Relaxed structures from a DFT study of these cases:
- bis(cyclopentadienyl)dimethylhafnium adsorbed on a full inhibitor layer of bis(dimethylamino)dimethylsilane (bound by SiMe2(NMe2)2 + H* → SiC4H12N* + C2H7N; 1.7 per nm²) on amorphous HfO2 with 6.7 OH per nm²
- the reaction O-H* + HfCp2Me2 → O-Hf(C5H5)2Me* + CH4 (HfCp2Me2 = bis(cyclopentadienyl)dimethylhafnium) at a full inhibitor layer of bis(dimethylamino)dimethylsilane (bound by SiMe2(NMe2)2 + H* → SiC4H12N* + C2H7N; 1.7 per nm²) on amorphous HfO2 with 6.7 OH per nm²
- the reaction O-H* + HfCp2Me2 → O-Hf(C5H5)Me2* + CpH (HfCp2Me2 = bis(cyclopentadienyl)dimethylhafnium) at a full inhibitor layer of bis(dimethylamino)dimethylsilane (bound by SiMe2(NMe2)2 + H* → SiC4H12N* + C2H7N; 1.7 per nm²) on amorphous HfO2 with 6.7 OH per nm²
- the reaction O-[C4H12NSi]* + HfCp2Me2 → O-Hf(C5H5)2Me* + [C4H12NSi]Me (HfCp2Me2 = bis(cyclopentadienyl)dimethylhafnium) at a full inhibitor layer of bis(dimethylamino)dimethylsilane (bound by SiMe2(NMe2)2 + H* → SiC4H12N* + C2H7N; 1.7 per nm²) on amorphous HfO2 with 6.7 OH per nm²
- bis(cyclopentadienyl)dimethylhafnium adsorbed on a full inhibitor layer of bis(dimethylamino)dimethylsilane (bound by SiMe2(NMe2)2 + H* → SiC4H12N* + C2H7N; 1.7 per nm²), less one molecule per cell, on amorphous HfO2 with 6.7 OH per nm²
- the reaction O-H* + HfCp2Me2 → O-Hf(C5H5)2Me* + CH4 (HfCp2Me2 = bis(cyclopentadienyl)dimethylhafnium) at a full inhibitor layer of bis(dimethylamino)dimethylsilane (bound by SiMe2(NMe2)2 + H* → SiC4H12N* + C2H7N; 1.7 per nm²), less one molecule per cell, on amorphous HfO2 with 6.7 OH per nm²
- the reaction O-H* + HfCp2Me2 → O-Hf(C5H5)Me2* + CpH (HfCp2Me2 = bis(cyclopentadienyl)dimethylhafnium) at a full inhibitor layer of bis(dimethylamino)dimethylsilane (bound by SiMe2(NMe2)2 + H* → SiC4H12N* + C2H7N; 1.7 per nm²), less one molecule per cell, on amorphous HfO2 with 6.7 OH per nm²
- the reaction O-[C4H12NSi]* + HfCp2Me2 → O-Hf(C5H5)2Me* + [C4H12NSi]Me (HfCp2Me2 = bis(cyclopentadienyl)dimethylhafnium) at a full inhibitor layer of bis(dimethylamino)dimethylsilane (bound by SiMe2(NMe2)2 + H* → SiC4H12N* + C2H7N; 1.7 per nm²), less one molecule per cell, on amorphous HfO2 with 6.7 OH per nm²

They can include metastable forms and reference structures, such as a clean host or a free molecule. Learned potentials proposed many of the starting structures, and made any amorphous part.

A slab (C16H41Hf29NO63Si), relaxed in r2SCAN+rVV10 with the first 49 atoms held:
151
Lattice="11.0452 0 0 -0.3012 10.8186 0 0 0 30" pbc="T T F"
H 3.936 6.808 6
O 4.147 7.473 6.655
H 0.503 1.544 7.021
H 2.618 3.776 7.005
O 1.034 0.885 7.479
O 1.971 3.436 7.627
H 6.892 8.544 7.691
O 1.544 9.102 7.87
O 9.528 8.735 8.066
Hf 3.057 7.979 8.209
H 4.377 10.627 8.22
O 2.018 6.307 8.3
O 4.565 9.685 8.312
O 6.901 8.257 8.61
Hf -0.088 9.996 8.559
O 10.165 4.413 8.75
Hf 2.333 1.742 8.914
O 4.261 1.958 8.916
Hf 1.026 4.792 8.981
H 6.879 6.044 8.958
O 9.872 0.572 9.287
O 6.962 5.309 9.578
O 7.571 2.533 9.751
Hf 8.725 8.243 9.782
O 1.72 0.124 9.932
Hf 5.617 9.168 10.042
O 1.548 3.061 10.13
Hf 8.717 4.309 10.109
O 3.958 7.954 10.117
Hf 5.618 2.347 10.356
O 9.403 6.454 10.389
O 10.53 9.066 10.431
O 5.564 0.263 10.567
Hf 8.797 1.012 10.78
O 7.66 9.826 10.836
O 0.983 5.385 10.872
O 5.046 4.194 10.951
O 6.887 7.56 10.973
O 9.74 2.813 11.216
Hf 6.206 5.764 11.69
O 1.466 8.172 11.661
Hf 0.733 10.249 11.7
Hf -0.152 6.857 11.828
Hf 0.517 3.438 11.92
O 7.726 4.499 11.956
O 4.279 2.079 12.061
O 6.846 1.814 12.203
Hf 3.387 7.977 12.179
O 5.192 9.052 12.168
O 9.968 0.167 12.247
O 0.992 1.485 12.334
O 4.174 6.109 12.349
O 2.794 10.18 12.527
Hf 5.182 0.305 12.63
O 10.301 5.039 12.59
Hf 7.381 8.687 12.741
Hf 4.033 3.986 12.753
O 9.385 8.09 12.763
O 2.102 3.917 13.195
O 6.725 6.868 13.477
O 6.714 10.458 13.468
Hf 7.458 3.117 13.636
O 5.741 4.231 13.668
O 0.443 9.885 13.719
O 0.342 6.901 13.942
Hf 10.779 1.057 13.974
O 8.855 1.732 14.246
O -0.075 3.147 14.206
O 2.973 8.124 14.235
O 4.441 0.147 14.489
Hf 10.219 5.161 14.572
Hf 10.133 8.585 14.739
Hf 2.269 10.102 14.715
O 8.271 4.691 14.802
O 7.939 8.751 14.827
O 1.554 1.21 15.05
Hf 7.911 0.129 15.134
O 6.556 1.826 15.103
H 5.809 4.857 15.053
Hf 1.839 3.284 15.177
O 3.244 5.16 15.203
O 3.876 2.754 15.361
Hf 1.988 6.74 15.399
Hf 7.398 6.689 15.382
O 9.619 10.518 15.368
O 9.421 6.828 15.631
O 0.734 5.013 15.806
O 0.88 8.69 15.943
O 5.91 5.273 15.981
Hf 4.947 1.199 16.15
O 3.121 10.589 16.642
O 6.24 10.586 16.672
Hf 4.248 4.368 16.825
O 6.569 7.747 16.89
H 6.176 9.628 16.895
H 9.519 1.229 17.015
O 2.523 7.105 17.204
H 8.086 2.241 17.342
O 2.318 3.475 17.252
H 2.417 10.679 17.35
H 10.301 3.737 17.489
H 5.9 7.352 17.46
O 5.166 2.638 17.628
H 10.567 6.003 17.738
H 1.467 0.863 17.774
C 9.026 1.863 17.772
H 1.688 3.994 17.764
H -0.218 10.67 17.921
H 9.198 8.276 18.111
Hf 1.37 8.481 18.12
C 9.964 2.959 18.162
C 0.829 10.752 18.247
C 10.711 6.698 18.549
H 5.471 2.837 18.621
O 4.281 5.133 18.645
C 10.008 7.913 18.731
H 3.929 9.371 18.767
C 8.849 1.084 19.034
H 8.225 0.204 19.113
H 6.896 4.982 19.137
H 1.099 0.154 19.32
C 3.155 8.936 19.412
C 10.301 2.804 19.457
H 7.817 3.505 19.453
C 0.633 6.599 19.573
H 1.388 5.831 19.657
C 7.045 4.163 19.845
H 3.572 8.006 19.814
H 2.75 2.651 19.858
C 10.535 8.553 19.875
C 9.614 1.639 19.996
H -0.086 3.445 20.027
N 5.787 3.423 20.025
Si 4.385 4.505 20.143
H 2.99 9.625 20.247
H 10.226 9.515 20.253
C 0.527 7.748 20.393
C 2.923 3.444 20.59
H 2.018 4.051 20.647
H 6.774 1.71 20.726
H 7.409 4.587 20.79
H 9.714 1.286 21.015
H 5.031 1.733 21.027
C 5.932 2.346 21.006
H 5.456 6.519 21.111
H 1.146 7.979 21.246
C 4.669 5.826 21.416
H 3.053 2.984 21.573
H 3.762 6.415 21.57
H 6.123 2.729 22.018
H 4.95 5.391 22.379

A slab (C11H35Hf29NO63Si), relaxed in r2SCAN+rVV10 with the first 49 atoms held:
140
Lattice="11.0452 0 0 -0.3012 10.8186 0 0 0 30" pbc="T T F"
H 3.936 6.808 6
O 4.147 7.473 6.655
H 0.503 1.544 7.021
H 2.618 3.776 7.005
O 1.034 0.885 7.479
O 1.971 3.436 7.627
H 6.892 8.544 7.691
O 1.544 9.102 7.87
O 9.528 8.735 8.066
Hf 3.057 7.979 8.209
H 4.377 10.627 8.22
O 2.018 6.307 8.3
O 4.565 9.685 8.312
O 6.901 8.257 8.61
Hf -0.088 9.996 8.559
O 10.165 4.413 8.75
Hf 2.333 1.742 8.914
O 4.261 1.958 8.916
Hf 1.026 4.792 8.981
H 6.879 6.044 8.958
O 9.872 0.572 9.287
O 6.962 5.309 9.578
O 7.571 2.533 9.751
Hf 8.725 8.243 9.782
O 1.72 0.124 9.932
Hf 5.617 9.168 10.042
O 1.548 3.061 10.13
Hf 8.717 4.309 10.109
O 3.958 7.954 10.117
Hf 5.618 2.347 10.356
O 9.403 6.454 10.389
O 10.53 9.066 10.431
O 5.564 0.263 10.567
Hf 8.797 1.012 10.78
O 7.66 9.826 10.836
O 0.983 5.385 10.872
O 5.046 4.194 10.951
O 6.887 7.56 10.973
O 9.74 2.813 11.216
Hf 6.206 5.764 11.69
O 1.466 8.172 11.661
Hf 0.733 10.249 11.7
Hf -0.152 6.857 11.828
Hf 0.517 3.438 11.92
O 7.726 4.499 11.956
O 4.279 2.079 12.061
O 6.846 1.814 12.203
Hf 3.387 7.977 12.179
O 5.192 9.052 12.168
O 9.97 0.164 12.253
O 0.992 1.479 12.337
O 4.166 6.111 12.34
O 2.8 10.186 12.536
Hf 5.172 0.303 12.631
O 10.296 5.036 12.581
Hf 7.38 8.69 12.741
Hf 4.027 3.991 12.751
O 9.388 8.094 12.768
O 2.094 3.907 13.19
O 6.723 6.874 13.467
O 6.702 10.457 13.479
Hf 7.47 3.115 13.627
O 5.754 4.23 13.625
O 0.457 9.884 13.735
O 0.348 6.895 13.925
Hf 10.785 1.056 13.984
O -0.075 3.143 14.198
O 2.985 8.146 14.242
O 8.857 1.723 14.252
O 4.435 0.182 14.504
Hf 10.219 5.153 14.562
Hf 10.134 8.585 14.743
Hf 2.281 10.112 14.73
O 8.276 4.687 14.798
O 7.936 8.751 14.831
H 5.796 4.87 14.947
Hf 7.913 0.125 15.138
O 1.563 1.221 15.064
O 6.566 1.844 15.106
O 3.259 5.182 15.121
Hf 1.854 3.298 15.173
O 3.879 2.797 15.345
Hf 1.984 6.735 15.363
Hf 7.408 6.685 15.374
O 9.618 10.516 15.376
O 9.436 6.823 15.62
O 0.741 5.007 15.78
O 5.897 5.29 15.876
O 0.888 8.634 15.962
Hf 4.952 1.267 16.145
O 3.143 10.621 16.665
O 6.254 10.649 16.703
Hf 4.247 4.491 16.813
O 6.639 7.663 16.95
H 6.17 9.716 16.988
O 2.489 6.95 17.209
O 2.335 3.625 17.272
H 2.496 10.653 17.401
H 5.985 7.227 17.511
O 5.126 2.738 17.607
H 1.685 4.232 17.644
H 1.277 0.581 17.664
H 10.576 5.742 17.759
H 7.517 4.705 17.956
H 10.633 10.442 17.991
H 9.147 7.984 18.11
Hf 1.282 8.303 18.142
H 8.198 3.118 18.328
C 0.649 10.543 18.267
H 5.703 2.991 18.438
O 4.785 5.412 18.478
C 10.693 6.444 18.569
C 9.958 7.643 18.739
C 7.78 4.028 18.773
H 3.839 9.201 18.785
H 0.969 0.059 19.311
H 8.555 4.504 19.385
C 3.057 8.777 19.429
N 6.578 3.698 19.551
C 0.607 6.371 19.604
H 1.36 5.605 19.723
H 7.258 6.854 19.677
H 3.462 7.843 19.836
Si 5.524 5.097 19.893
C 10.458 8.299 19.886
H 7.36 1.864 20.215
H 10.12 9.25 20.266
H 2.889 9.471 20.259
C 6.531 6.556 20.437
C 0.464 7.52 20.417
C 6.898 2.764 20.631
H 5.879 7.414 20.622
H 3.732 3.683 20.85
H 5.991 2.467 21.155
C 4.274 4.578 21.165
H 3.544 5.384 21.282
H 1.068 7.766 21.276
H 7.599 3.195 21.358
H 7.082 6.347 21.358
H 4.712 4.388 22.147

A slab (C16H41Hf29NO63Si), relaxed in r2SCAN+rVV10 with the first 49 atoms held:
151
Lattice="11.0452 0 0 -0.3012 10.8186 0 0 0 30" pbc="T T F"
H 3.936 6.808 6
O 4.147 7.473 6.655
H 0.503 1.544 7.021
H 2.618 3.776 7.005
O 1.034 0.885 7.479
O 1.971 3.436 7.627
H 6.892 8.544 7.691
O 1.544 9.102 7.87
O 9.528 8.735 8.066
Hf 3.057 7.979 8.209
H 4.377 10.627 8.22
O 2.018 6.307 8.3
O 4.565 9.685 8.312
O 6.901 8.257 8.61
Hf -0.088 9.996 8.559
O 10.165 4.413 8.75
Hf 2.333 1.742 8.914
O 4.261 1.958 8.916
Hf 1.026 4.792 8.981
H 6.879 6.044 8.958
O 9.872 0.572 9.287
O 6.962 5.309 9.578
O 7.571 2.533 9.751
Hf 8.725 8.243 9.782
O 1.72 0.124 9.932
Hf 5.617 9.168 10.042
O 1.548 3.061 10.13
Hf 8.717 4.309 10.109
O 3.958 7.954 10.117
Hf 5.618 2.347 10.356
O 9.403 6.454 10.389
O 10.53 9.066 10.431
O 5.564 0.263 10.567
Hf 8.797 1.012 10.78
O 7.66 9.826 10.836
O 0.983 5.385 10.872
O 5.046 4.194 10.951
O 6.887 7.56 10.973
O 9.74 2.813 11.216
Hf 6.206 5.764 11.69
O 1.466 8.172 11.661
Hf 0.733 10.249 11.7
Hf -0.152 6.857 11.828
Hf 0.517 3.438 11.92
O 7.726 4.499 11.956
O 4.279 2.079 12.061
O 6.846 1.814 12.203
Hf 3.387 7.977 12.179
O 5.192 9.052 12.168
O 9.975 0.173 12.256
O 1 1.496 12.357
O 4.184 6.124 12.361
Hf 5.165 0.302 12.64
O 10.292 5.042 12.607
O 2.783 10.193 12.56
Hf 7.391 8.701 12.739
Hf 4.052 3.944 12.838
O 9.414 8.104 12.797
O 2.076 4.012 13.147
O 6.758 6.897 13.48
O 6.716 10.467 13.468
Hf 7.479 3.158 13.589
O 5.807 4.326 13.652
O 0.448 9.908 13.734
O 0.387 6.873 13.922
Hf 10.782 1.067 13.993
O -0.054 3.162 14.22
O 3.007 8.108 14.226
O 8.86 1.751 14.261
O 4.484 0.035 14.542
Hf 10.241 5.16 14.594
O 3.864 2.747 14.812
O 8.293 4.716 14.818
Hf 10.158 8.615 14.754
O 7.946 8.78 14.838
Hf 2.258 10.093 14.757
O 6.534 1.876 15.004
Hf 7.889 0.16 15.135
O 1.543 1.218 15.091
Hf 1.875 3.325 15.098
H 5.792 4.931 15.065
O 3.208 5.163 15.181
Hf 1.94 6.816 15.344
Hf 7.439 6.745 15.382
O 9.615 10.537 15.398
O 9.472 6.855 15.632
O 0.769 5.032 15.849
O 0.997 8.616 15.87
Hf 4.854 1.447 15.965
O 5.881 5.413 15.966
H 8.616 2.543 16.626
O 3.083 10.799 16.709
O 6.191 10.8 16.683
Hf 4.188 4.812 16.965
O 6.692 7.773 16.965
H 6.067 9.875 16.964
O 2.638 3.304 17.12
O 3.15 6.78 17.051
H 8.376 4.776 17.164
H 2.706 0.207 17.352
O 5.276 2.995 17.356
H 6.064 7.328 17.54
C 8.738 2.308 17.689
H 6.192 3.092 17.732
H 3.127 7.333 17.835
H 8.419 1.278 17.87
H 9.814 2.372 17.92
H 2.112 3.313 17.923
H 1.188 5.292 18.109
C 8.375 4.608 18.244
N 7.935 3.233 18.491
H 9.393 4.808 18.612
H 7.693 5.324 18.704
O 4.222 5.243 18.894
H 4.337 8.652 18.951
C 1.162 5.44 19.179
H 0.87 7.639 19.321
H 6.249 0.85 19.587
C 1.001 6.69 19.821
C 4.36 8.232 19.949
H 5.307 2.28 20.027
H 1.438 3.392 20.029
H 6.279 7.105 19.968
Si 7.722 2.745 20.182
C 1.267 4.451 20.177
H 9.333 0.824 20.25
C 6.191 1.691 20.285
Hf 3.326 5.957 20.465
C 5.404 7.449 20.499
H 10.135 2.357 20.626
C 9.218 1.779 20.768
H 6.794 4.948 20.864
H 2.494 9.029 20.864
C 3.403 8.457 20.967
C 7.599 4.298 21.208
H 8.535 4.863 21.175
C 0.947 6.457 21.222
H 6.053 1.284 21.289
C 1.124 5.08 21.441
H 3.493 3.432 21.747
H 9.128 1.565 21.836
C 5.08 7.169 21.841
H 5.033 4.256 21.969
C 3.951 4.401 21.971
H 0.819 7.209 21.985
C 3.838 7.79 22.132
H 7.399 4.044 22.252
H 1.159 4.583 22.397
H 5.669 6.581 22.526
H 3.666 4.663 22.996
H 3.316 7.751 23.077

A slab (C11H26Hf29O63), relaxed in r2SCAN+rVV10 with the first 49 atoms held:
129
Lattice="11.0452 0 0 -0.3012 10.8186 0 0 0 30" pbc="T T F"
H 3.936 6.808 6
O 4.147 7.473 6.655
H 0.503 1.544 7.021
H 2.618 3.776 7.005
O 1.034 0.885 7.479
O 1.971 3.436 7.627
H 6.892 8.544 7.691
O 1.544 9.102 7.87
O 9.528 8.735 8.066
Hf 3.057 7.979 8.209
H 4.377 10.627 8.22
O 2.018 6.307 8.3
O 4.565 9.685 8.312
O 6.901 8.257 8.61
Hf -0.088 9.996 8.559
O 10.165 4.413 8.75
Hf 2.333 1.742 8.914
O 4.261 1.958 8.916
Hf 1.026 4.792 8.981
H 6.879 6.044 8.958
O 9.872 0.572 9.287
O 6.962 5.309 9.578
O 7.571 2.533 9.751
Hf 8.725 8.243 9.782
O 1.72 0.124 9.932
Hf 5.617 9.168 10.042
O 1.548 3.061 10.13
Hf 8.717 4.309 10.109
O 3.958 7.954 10.117
Hf 5.618 2.347 10.356
O 9.403 6.454 10.389
O 10.53 9.066 10.431
O 5.564 0.263 10.567
Hf 8.797 1.012 10.78
O 7.66 9.826 10.836
O 0.983 5.385 10.872
O 5.046 4.194 10.951
O 6.887 7.56 10.973
O 9.74 2.813 11.216
Hf 6.206 5.764 11.69
O 1.466 8.172 11.661
Hf 0.733 10.249 11.7
Hf -0.152 6.857 11.828
Hf 0.517 3.438 11.92
O 7.726 4.499 11.956
O 4.279 2.079 12.061
O 6.846 1.814 12.203
Hf 3.387 7.977 12.179
O 5.192 9.052 12.168
O 9.958 0.163 12.262
O 0.983 1.477 12.339
O 4.174 6.113 12.33
Hf 5.152 0.3 12.635
O 10.296 5.036 12.593
O 2.797 10.178 12.55
Hf 7.384 8.698 12.743
Hf 4.028 4.002 12.773
O 9.408 8.092 12.79
O 2.089 3.879 13.161
O 6.738 6.885 13.464
O 6.69 10.458 13.489
Hf 7.48 3.126 13.609
O 5.775 4.247 13.615
O 0.452 9.904 13.728
O 0.391 6.866 13.912
Hf 10.79 1.062 13.989
O -0.07 3.151 14.222
O 3.021 8.112 14.241
O 8.86 1.725 14.26
O 4.436 0.15 14.534
Hf 10.227 5.146 14.578
O 8.282 4.697 14.805
Hf 10.159 8.597 14.751
O 7.943 8.762 14.834
Hf 2.252 10.084 14.761
H 5.79 4.884 14.93
O 3.209 5.207 15.018
Hf 7.914 0.13 15.14
O 1.57 1.222 15.074
O 6.564 1.865 15.093
Hf 1.868 3.321 15.159
O 3.894 2.846 15.271
Hf 7.434 6.691 15.369
Hf 1.924 6.797 15.359
O 9.629 10.519 15.393
O 9.47 6.836 15.612
O 0.748 5.039 15.815
O 5.876 5.333 15.846
O 0.994 8.619 15.856
Hf 4.929 1.336 16.087
O 3.131 10.667 16.71
O 6.255 10.713 16.718
Hf 4.189 4.697 16.815
O 6.686 7.648 16.966
H 6.166 9.789 17.017
O 2.902 6.455 17.174
O 2.36 3.594 17.25
H 2.553 10.695 17.478
O 5.049 2.828 17.591
H 1.677 4.179 17.599
H 6.159 7.094 17.559
H 3.045 6.929 17.994
H 5.625 2.982 18.344
H 4.509 8.428 18.273
O 4.932 5.471 18.502
C 4.6 8.333 19.346
H 7.804 6.562 19.406
H 6.754 8.736 19.668
H 3.426 3.409 19.993
H 2.527 7.803 20.01
H 7.812 4.951 20.126
C 5.786 8.503 20.082
Hf 5.196 6.03 20.328
C 7.447 5.975 20.259
C 3.567 7.981 20.251
H 6.016 2.918 20.517
C 4.003 3.831 20.803
C 5.365 3.586 21.062
H 7.937 6.377 21.152
C 5.484 8.298 21.454
C 4.114 7.994 21.558
C 3.547 4.786 21.741
H 2.545 5.182 21.807
C 5.752 4.365 22.181
H 6.188 8.355 22.27
H 3.573 7.787 22.467
H 6.738 4.398 22.616
C 4.628 5.092 22.612
H 4.6 5.777 23.444
